Relaxed structures: I-42d CuBS2(110) on P63/mmc MoS2(0001)

2 cells of CuBS2(110) on 7 of MoS2(0001), with [1-11] along [1-100]; the film is strained by +0.2% and −3.8% in the plane and +1.3% along its normal. The learned potential PET-MAD placed the film on the substrate, for up to three pairs of terminations. DFT then relaxed up to 6 Å on each side of the interface, with the rest of the substrate held and the rest of the film rigid, and the same atoms of each slab alone.

The interface (22 B, 22 Cu, 28 Mo and 100 S atoms), relaxed in r2SCAN+rVV10:
172
Lattice="0 5.4989 0 -11.1117 -2.7494 0 0 0 57.6" pbc="T T F"
S -9.525 -1.832 7.12
S -7.938 0.918 7.12
S -4.763 0.918 7.12
S -1.589 0.918 7.12
S -6.351 3.667 7.12
S -3.176 3.667 7.12
S -0.001 3.667 7.12
Mo -7.939 -0.916 8.676
Mo -4.764 -0.916 8.676
Mo -9.526 1.833 8.676
Mo -6.352 1.833 8.676
Mo -3.177 1.833 8.676
Mo -0.002 1.833 8.676
Mo -1.59 4.583 8.676
S -9.526 -1.831 10.232
S -7.939 0.918 10.232
S -4.764 0.918 10.232
S -1.589 0.918 10.232
S -6.352 3.668 10.232
S -3.177 3.668 10.232
S -0.002 3.668 10.232
S -7.937 -0.916 13.281
S -4.762 -0.916 13.281
S -9.524 1.833 13.281
S -6.349 1.833 13.281
S -3.175 1.833 13.281
S 0 1.833 13.281
S -1.587 4.582 13.281
Mo -9.524 -1.833 14.837
Mo -7.937 0.916 14.837
Mo -4.762 0.916 14.837
Mo -1.587 0.916 14.837
Mo -6.349 3.666 14.837
Mo -3.175 3.666 14.837
Mo 0 3.666 14.837
S -7.937 -0.916 16.393
S -4.762 -0.916 16.393
S -9.524 1.833 16.393
S -6.349 1.833 16.393
S -3.175 1.833 16.393
S 0 1.833 16.393
S -1.587 4.582 16.393
S -9.524 -1.833 19.483
S -7.937 0.916 19.483
S -4.762 0.916 19.483
S -1.587 0.916 19.483
S -6.349 3.666 19.483
S -3.175 3.666 19.483
S 0 3.666 19.483
Mo -7.937 -0.916 21.038
Mo -4.762 -0.916 21.038
Mo -9.524 1.833 21.038
Mo -6.349 1.833 21.038
Mo -3.175 1.833 21.038
Mo 0 1.833 21.038
Mo -1.587 4.582 21.038
S -9.524 -1.833 22.594
S -7.937 0.916 22.594
S -4.762 0.916 22.594
S -1.587 0.916 22.594
S -6.349 3.666 22.594
S -3.175 3.666 22.594
S 0 3.666 22.594
S -7.937 -0.912 25.634
S -4.755 -0.92 25.642
S -9.533 1.839 25.643
S -6.346 1.838 25.633
S -3.165 1.836 25.65
S -0.006 1.841 25.654
S -1.585 4.589 25.66
Mo -9.521 -1.826 27.194
Mo -11.11 0.924 27.213
Mo -7.936 0.925 27.185
Mo -4.763 0.915 27.189
Mo -1.586 0.921 27.217
Mo -6.349 3.67 27.192
Mo -3.173 3.668 27.208
S -7.936 -0.898 28.737
S -6.346 1.831 28.738
S -11.095 -0.913 28.759
S -4.768 -0.916 28.755
S -9.512 1.843 28.756
S -3.193 1.831 28.753
S -1.589 4.585 28.775
S -1.682 1.784 31.66
S -7.237 3.14 31.664
S -5.022 -0.273 32.313
S -10.572 1.094 32.312
Cu -2.809 0.064 32.439
Cu -8.363 1.424 32.451
B -0.232 2.145 32.629
B -5.788 3.52 32.626
Cu -8.011 -1.556 33.627
Cu -2.457 2.565 33.634
S -10.324 -1.676 33.768
S -4.77 2.45 33.77
B -5.377 0.648 33.96
B -10.935 2.021 33.957
S -7.308 0.521 34.187
S -1.756 4.648 34.178
S -4.536 -0.145 35.532
S -10.095 1.229 35.53
B -2.615 -0.095 35.737
B -8.172 1.28 35.739
Cu -10.959 -0.807 35.79
Cu -5.404 3.319 35.792
S -2.068 1.732 35.883
S -7.625 3.106 35.883
S -7.61 0.352 37.331
S -2.054 4.477 37.331
B -8.151 -1.464 37.519
Cu -5.398 0.562 37.478
Cu -10.954 1.937 37.478
B -2.595 2.66 37.519
S -10.077 -1.53 37.72
S -4.521 2.594 37.72
S -1.743 1.908 39.092
S -7.299 3.283 39.092
B -10.928 -0.776 39.294
Cu -2.616 -0.123 39.335
Cu -8.172 1.251 39.335
B -5.372 3.348 39.294
S -4.83 -0.334 39.48
S -10.386 1.04 39.48
S -10.388 -1.71 40.895
S -4.832 2.415 40.895
Cu -8.176 -1.5 41.041
Cu -2.62 2.624 41.041
B -5.373 0.598 41.082
B -10.929 1.973 41.082
S -7.299 0.532 41.284
S -1.743 4.657 41.284
S -4.521 -0.154 42.655
S -10.077 1.221 42.655
Cu -10.95 -0.811 42.899
B -2.594 -0.089 42.858
B -8.15 1.286 42.858
Cu -5.394 3.313 42.899
S -2.052 1.728 43.044
S -7.608 3.102 43.044
S -7.61 0.352 44.459
S -2.054 4.477 44.459
B -8.151 -1.464 44.646
Cu -5.398 0.562 44.605
Cu -10.954 1.937 44.605
B -2.595 2.66 44.646
S -10.077 -1.53 44.847
S -4.521 2.594 44.847
S -1.749 1.918 46.249
S -7.305 3.293 46.249
B -10.926 -0.774 46.405
Cu -2.636 -0.123 46.433
Cu -8.192 1.252 46.433
B -5.37 3.35 46.405
S -4.851 -0.331 46.606
S -10.407 1.044 46.606
S -10.372 -1.717 47.975
S -4.816 2.407 47.975
B -5.432 0.621 48.206
B -10.988 1.996 48.206
Cu -8.126 -1.706 48.434
S -7.373 0.486 48.401
Cu -2.57 2.418 48.434
S -1.817 4.61 48.401
B -2.702 0.333 49.512
B -8.258 1.707 49.512
Cu -0.045 2.174 49.684
Cu -5.601 3.549 49.684
S -4.563 0.03 49.819
S -10.119 1.404 49.819
S -1.993 1.624 50.503
S -7.549 2.999 50.503

The strained slab of I-42d CuBS2(110) alone (22 B, 22 Cu and 44 S atoms), relaxed in r2SCAN+rVV10:
88
Lattice="0 5.4989 0 -11.1117 -2.7494 0 0 0 32" pbc="T T F"
S -1.663 1.781 6.539
S -7.22 3.156 6.539
S -5.005 -0.268 7.246
S -10.56 1.107 7.245
Cu -2.792 0.1 7.408
Cu -8.348 1.475 7.407
B -0.231 2.154 7.537
B -5.787 3.528 7.537
Cu -8.003 -1.557 8.524
Cu -2.447 2.567 8.524
S -10.328 -1.665 8.693
S -4.772 2.46 8.693
B -5.373 0.654 8.887
B -10.929 2.028 8.887
S -7.305 0.521 9.113
S -1.749 4.645 9.113
S -4.536 -0.139 10.461
S -10.091 1.235 10.461
Cu -10.96 -0.8 10.721
B -2.614 -0.092 10.668
B -8.17 1.283 10.668
Cu -5.404 3.324 10.721
S -2.07 1.736 10.807
S -7.625 3.112 10.807
S -7.608 0.357 12.259
S -2.053 4.481 12.259
B -8.149 -1.46 12.446
Cu -5.396 0.566 12.405
Cu -10.952 1.941 12.405
B -2.593 2.664 12.446
S -10.075 -1.525 12.647
S -4.519 2.599 12.647
S -1.741 1.912 14.019
S -7.297 3.287 14.019
B -10.926 -0.772 14.221
B -5.37 3.352 14.221
Cu -2.614 -0.119 14.263
Cu -8.17 1.256 14.263
S -4.828 -0.33 14.408
S -10.384 1.044 14.408
S -10.386 -1.705 15.822
S -4.83 2.419 15.822
Cu -8.174 -1.496 15.969
B -5.371 0.602 16.009
B -10.927 1.977 16.009
Cu -2.618 2.628 15.969
S -7.297 0.537 16.211
S -1.741 4.661 16.211
S -4.519 -0.15 17.583
S -10.075 1.225 17.583
Cu -10.948 -0.807 17.826
B -2.592 -0.085 17.785
B -8.148 1.29 17.785
Cu -5.392 3.318 17.826
S -2.05 1.732 17.971
S -7.606 3.107 17.971
S -7.608 0.357 19.386
S -2.053 4.481 19.386
Cu -5.396 0.566 19.532
Cu -10.952 1.941 19.532
B -8.149 -1.46 19.573
B -2.593 2.664 19.573
S -10.075 -1.525 19.775
S -4.519 2.599 19.775
S -1.747 1.922 21.176
S -7.303 3.297 21.176
B -10.924 -0.77 21.333
B -5.368 3.354 21.333
Cu -2.635 -0.119 21.361
Cu -8.191 1.256 21.361
S -4.849 -0.327 21.533
S -10.405 1.048 21.533
S -10.37 -1.713 22.902
S -4.814 2.411 22.902
B -5.43 0.625 23.133
B -10.986 2 23.133
S -7.371 0.49 23.328
S -1.815 4.614 23.328
Cu -8.124 -1.702 23.362
Cu -2.568 2.422 23.362
B -2.701 0.337 24.44
B -8.256 1.711 24.44
Cu -0.043 2.179 24.612
Cu -5.599 3.553 24.612
S -4.561 0.034 24.747
S -10.117 1.409 24.747
S -1.991 1.628 25.43
S -7.547 3.003 25.43
